Relaxed structures from a DFT study of the step O-H* + SiH3(NiPr2) → O-SiH3* + HNiPr2 on amorphous SiO2 with 4.1 OH per nm²

They can include metastable forms, forms that only their symmetry keeps from distorting, and reference structures, such as a clean host or a free molecule. Many lattices were held, and may come from another functional. Learned potentials proposed many of the starting structures, and made any amorphous part.

A slab (14 H, 60 O and 30 Si atoms), relaxed in r2SCAN+rVV10 with the first 34 atoms held:
104
Lattice="12.0481 0 0 -0.1842 12.0409 0 0 0 22" pbc="T T F"
H 6.495 8.504 4.75
H 5.891 4.253 4.939
H 1.397 2.37 4.971
H 11.44 11.547 4.986
O 0.269 11.59 5.368
O 0.771 2.226 5.683
O 8.161 3.645 5.842
H 10.634 4.226 5.962
Si 6.606 3.958 6.186
Si 6.571 8.685 6.199
Si 0.771 0.764 6.404
O 7.192 10.182 6.494
H 2.94 4.14 6.634
Si 9.444 3.98 6.777
O 7.549 7.546 6.842
O 5.076 8.57 6.836
O 5.941 2.668 6.898
O 2.237 0.405 6.96
O 6.488 5.182 7.231
O 9.145 0.083 7.454
O 11.695 0.874 7.534
O 9.067 5.368 7.56
O 3.884 10.753 7.625
O 9.703 2.679 7.701
Si 7.654 6.183 7.718
Si 7.948 10.878 7.75
Si 3.326 0.06 8.096
Si 10.2 1.178 8.051
Si 4.285 9.267 8.062
O 8.806 9.659 8.397
O 2.968 8.441 8.585
O 6.863 11.426 8.851
O 5.329 9.28 9.312
O 2.308 11.819 9.435
Si 3.018 4.295 8.079
O 3.01 5.892 8.205
O 4.47 1.166 8.411
Si 5.367 2.516 8.421
O 4.388 3.75 8.739
O 1.813 3.59 8.909
O 7.326 6.418 9.287
Si 2.854 7.018 9.32
O 6.529 2.621 9.562
O 10.356 1.095 9.652
O 1.411 6.781 10.028
Si 9.199 9.474 9.965
O 10.685 10.002 10.248
O 11.733 3.281 10.302
O 4.139 7.024 10.324
Si 1.302 3.31 10.423
O 9.043 3.184 10.518
O 9.009 7.96 10.462
Si 7.109 11.49 10.456
Si 10.452 2.368 10.658
Si 7.662 7.083 10.716
Si 4.965 8.398 10.66
O 7.972 0.861 10.786
Si 7.612 2.434 10.761
Si 2.017 0.279 10.894
O 8.181 10.36 10.854
O 1.948 1.914 10.977
O 0.341 11.782 11.142
O 6.413 7.998 11.238
O 1.698 4.569 11.404
Si 1.184 6.12 11.497
O 5.867 11.324 11.478
O 3.971 9.25 11.601
Si 11.427 10.571 11.566
O 7.949 6.053 11.921
O 2.781 11.621 12.011
O 11.72 6.134 12.103
O 0.222 9.307 12.118
O 10.722 1.832 12.151
O 7.142 2.763 12.273
O 1.971 7.174 12.466
O 10.366 11.223 12.632
Si 3.378 10.273 12.706
Si 1.175 8.452 13.121
Si 5.957 11.282 13.132
Si 10.299 0.697 13.221
H 8.029 10.436 13.288
Si 8.24 6.468 13.482
O 9.71 7.189 13.509
O 8.753 0.945 13.576
Si 7.387 1.86 13.632
Si 11.199 6.601 13.593
O 2.281 9.505 13.631
O 7.137 10.267 13.614
O 6.23 0.735 13.699
O 4.578 10.676 13.69
H 7.039 8.352 13.887
O 7.112 7.411 14.111
O 0.159 7.749 14.179
H 1.718 0.815 14.289
O 8.346 5.116 14.383
O 11.217 0.886 14.53
H 0.665 2.959 14.509
H 11.817 4.66 14.62
O 11.109 5.313 14.59
H 9.251 4.944 14.693
H 7.532 3.715 14.819
O 7.308 2.769 14.937
Si 0.61 1.536 14.954
H 0.739 1.48 16.421

A slab (14 H, 60 O and 30 Si atoms), relaxed in rev-vdW-DF2 with the first 34 atoms held:
104
Lattice="12.0481 0 0 -0.1842 12.0409 0 0 0 22" pbc="T T F"
H 6.495 8.504 4.75
H 5.891 4.253 4.939
H 1.397 2.37 4.971
H 11.44 11.547 4.986
O 0.269 11.59 5.368
O 0.771 2.226 5.683
O 8.161 3.645 5.842
H 10.634 4.226 5.962
Si 6.606 3.958 6.186
Si 6.571 8.685 6.199
Si 0.771 0.764 6.404
O 7.192 10.182 6.494
H 2.94 4.14 6.634
Si 9.444 3.98 6.777
O 7.549 7.546 6.842
O 5.076 8.57 6.836
O 5.941 2.668 6.898
O 2.237 0.405 6.96
O 6.488 5.182 7.231
O 9.145 0.083 7.454
O 11.695 0.874 7.534
O 9.067 5.368 7.56
O 3.884 10.753 7.625
O 9.703 2.679 7.701
Si 7.654 6.183 7.718
Si 7.948 10.878 7.75
Si 3.326 0.06 8.096
Si 10.2 1.178 8.051
Si 4.285 9.267 8.062
O 8.806 9.659 8.397
O 2.968 8.441 8.585
O 6.863 11.426 8.851
O 5.329 9.28 9.312
O 2.308 11.819 9.435
Si 3.002 4.291 8.082
O 2.942 5.898 8.196
O 4.474 1.17 8.432
Si 5.369 2.531 8.437
O 4.391 3.783 8.762
O 1.799 3.553 8.905
O 7.315 6.402 9.302
Si 2.832 7.019 9.338
O 6.534 2.641 9.587
O 10.357 1.093 9.668
Si 9.215 9.462 9.971
O 1.384 6.812 10.076
O 11.733 3.304 10.331
O 4.144 6.994 10.328
O 10.712 10 10.252
Si 1.313 3.307 10.446
O 9.039 7.933 10.473
Si 7.111 11.484 10.471
O 9.042 3.208 10.557
Si 10.453 2.371 10.688
Si 7.671 7.066 10.74
Si 4.964 8.386 10.67
O 7.974 0.862 10.828
Si 7.605 2.447 10.805
Si 2.041 0.273 10.919
O 8.191 10.347 10.876
O 1.977 1.916 11.019
O 0.356 11.78 11.191
O 6.421 8.002 11.264
O 1.732 4.57 11.428
O 5.863 11.304 11.505
Si 1.186 6.12 11.55
O 3.943 9.224 11.616
Si 11.431 10.558 11.602
O 7.948 6.034 11.964
O 2.821 11.63 12.048
O 10.741 1.836 12.192
O 11.713 6.111 12.169
O 0.213 9.275 12.16
O 7.122 2.779 12.325
O 1.987 7.157 12.541
Si 3.391 10.259 12.748
O 10.351 11.207 12.674
Si 1.175 8.443 13.193
Si 5.985 11.259 13.172
Si 10.311 0.697 13.274
H 8.086 10.421 13.304
Si 8.217 6.469 13.539
O 8.761 0.963 13.648
O 9.695 7.207 13.575
Si 7.374 1.87 13.696
Si 11.187 6.593 13.666
O 2.277 9.519 13.698
O 7.19 10.252 13.653
O 4.611 10.62 13.743
O 6.221 0.722 13.751
H 7.036 8.377 13.948
O 7.068 7.417 14.157
O 0.158 7.743 14.268
H 1.781 0.866 14.375
O 8.33 5.115 14.459
O 11.254 0.871 14.583
H 0.657 2.998 14.573
H 11.773 4.611 14.676
O 11.078 5.295 14.675
H 9.255 4.946 14.755
H 7.515 3.731 14.9
Si 0.638 1.564 15.028
O 7.263 2.778 15.014
H 0.737 1.516 16.507

A slab (14 H, 60 O and 30 Si atoms), relaxed in PBEsol with the first 34 atoms held:
104
Lattice="12.0481 0 0 -0.1842 12.0409 0 0 0 22" pbc="T T F"
H 6.495 8.504 4.75
H 5.891 4.253 4.939
H 1.397 2.37 4.971
H 11.44 11.547 4.986
O 0.269 11.59 5.368
O 0.771 2.226 5.683
O 8.161 3.645 5.842
H 10.634 4.226 5.962
Si 6.606 3.958 6.186
Si 6.571 8.685 6.199
Si 0.771 0.764 6.404
O 7.192 10.182 6.494
H 2.94 4.14 6.634
Si 9.444 3.98 6.777
O 7.549 7.546 6.842
O 5.076 8.57 6.836
O 5.941 2.668 6.898
O 2.237 0.405 6.96
O 6.488 5.182 7.231
O 9.145 0.083 7.454
O 11.695 0.874 7.534
O 9.067 5.368 7.56
O 3.884 10.753 7.625
O 9.703 2.679 7.701
Si 7.654 6.183 7.718
Si 7.948 10.878 7.75
Si 3.326 0.06 8.096
Si 10.2 1.178 8.051
Si 4.285 9.267 8.062
O 8.806 9.659 8.397
O 2.968 8.441 8.585
O 6.863 11.426 8.851
O 5.329 9.28 9.312
O 2.308 11.819 9.435
Si 3.01 4.293 8.091
O 2.967 5.899 8.203
O 4.473 1.17 8.414
Si 5.369 2.527 8.43
O 4.395 3.774 8.763
O 1.805 3.57 8.918
O 7.323 6.4 9.3
Si 2.839 7.02 9.341
O 6.533 2.621 9.576
O 10.37 1.092 9.661
Si 9.203 9.465 9.972
O 1.393 6.798 10.071
O 11.733 3.304 10.333
O 4.137 7.006 10.34
O 10.699 9.99 10.262
Si 1.309 3.31 10.448
O 9.047 3.198 10.543
O 9.03 7.937 10.462
Si 7.113 11.484 10.469
Si 10.457 2.366 10.679
Si 7.667 7.074 10.734
Si 4.962 8.393 10.666
O 8 0.853 10.799
Si 7.616 2.429 10.781
Si 2.028 0.273 10.91
O 8.178 10.34 10.88
O 1.959 1.911 11.01
O 0.349 11.767 11.169
O 6.415 7.998 11.253
O 1.73 4.565 11.434
Si 1.199 6.117 11.548
O 5.868 11.34 11.509
O 3.966 9.244 11.62
Si 11.431 10.552 11.599
O 7.952 6.056 11.963
O 2.8 11.632 12.042
O 10.744 1.83 12.181
O 11.735 6.105 12.177
O 0.217 9.276 12.159
O 7.123 2.761 12.293
O 2.004 7.163 12.524
Si 3.39 10.273 12.739
O 10.366 11.204 12.675
Si 1.187 8.441 13.175
Si 5.973 11.292 13.172
Si 10.312 0.691 13.254
H 8.061 10.467 13.332
Si 8.237 6.515 13.526
O 9.721 7.235 13.544
O 8.755 0.934 13.606
Si 7.395 1.875 13.668
Si 11.202 6.606 13.66
O 2.289 9.513 13.684
O 7.161 10.267 13.654
O 4.593 10.667 13.738
O 6.228 0.746 13.77
H 7.075 8.447 13.916
O 7.113 7.486 14.139
O 0.183 7.741 14.261
H 1.752 1.066 14.541
O 8.352 5.171 14.46
O 11.224 0.871 14.58
H 11.708 4.611 14.711
H 9.293 5.032 14.745
O 11.047 5.332 14.686
H 0.461 3.098 14.766
H 7.612 3.779 14.806
O 7.353 2.823 14.955
Si 0.514 1.638 15.148
H 0.524 1.531 16.633
